Li2ZnCdIn2Se6 (P1)

This crystal was built from LiCdInSe3 (Cm; itself a constructed crystal) by replacing 50% of the Cd by Zn in an ordered pattern.

The geometry is from HSE06 (our DFT code, 420 eV cutoff). Values from r2SCAN (our DFT code) and the machine-learned potential PET-OMAD-S follow a separate relaxation.

Computing times, on virtual CPUs of a shared AMD EPYC server
Method | k-points | One run
HSE06 (our DFT code) | 2×2×2 | 82 s on 1 CPU
r2SCAN (our DFT code) | 4×4×5 | 3.4 min on 1 CPU
r2SCAN+D3(BJ)-ATM (our DFT code) | 4×4×5 | 2 min on 1 CPU
mTASK (VASP) | 4×4×5 | not given
sX-LDA (VASP) | 2×2×2 | not given
PET-OMAD-S | n/a | under 1 s on 1 CPU
One run is the wall time to compute the 12-atom cell from scratch, at fixed geometry with those k-points, plus any analysis of its bands, orbitals and charges, which differs between methods. Semilocal runs correct the energies, forces and stresses of HSE06 (our DFT code) and sX-LDA (VASP) for a coarse k-mesh, and a single run's time leaves them out.

The HSE06 k-mesh is coarse, which can put its gap about 0.05 eV off.

Property | HSE06 | r2SCAN | PET-OMAD-S
Band gap (eV) | 2.15 | 1.66 | n/a
Formation energy (eV/atom) | −0.935 | −0.955 | −0.754
Volume per atom (Å³) | 26.15 | 26.03 | 25.51
Bulk modulus (GPa) | n/a | n/a | 38
Harmonic-mean electron mass (m_e) | n/a | 0.180 | n/a
Harmonic-mean hole mass (m_e) | n/a | 0.48 | n/a

In HSE06 the gap is direct in this ordered cell. mTASK in the program VASP disagrees on the band gap, giving 2.79 eV. PBEsol+D3(BJ) in the program VASP disagrees on the band gap, giving 1.11 eV.

At 0 K, HSE06 finds no imaginary vibration at the zone centre.

The crystal is triclinic (P1). Its primitive cell in POSCAR format:
Li2ZnCdIn2Se6
1.0
-7.2759 -0.0086 -0.0046
-1.2094 -4.7396 -5.3768
3.6255 -3.2817 5.3779
Li Se Zn Cd In
2 6 1 1 2
Direct
0.9943 0.9975 0.9935
0.9977 0.5055 0.4994
0.3226 0.1286 0.0299
0.3423 0.6299 0.5434
0.011 0.1411 0.363
0.9829 0.6319 0.861
0.6781 0.1456 0.7174
0.6674 0.6203 0.19
0.6732 0.5079 0.8298
0.6823 0.0085 0.3318
0.3353 0.0158 0.6533
0.3219 0.5125 0.1469

Li has 4 Se at 2.48 to 2.64 Å; Zn has 4 Se at 2.45 to 2.54 Å; Cd has 4 Se at 2.61 to 2.69 Å.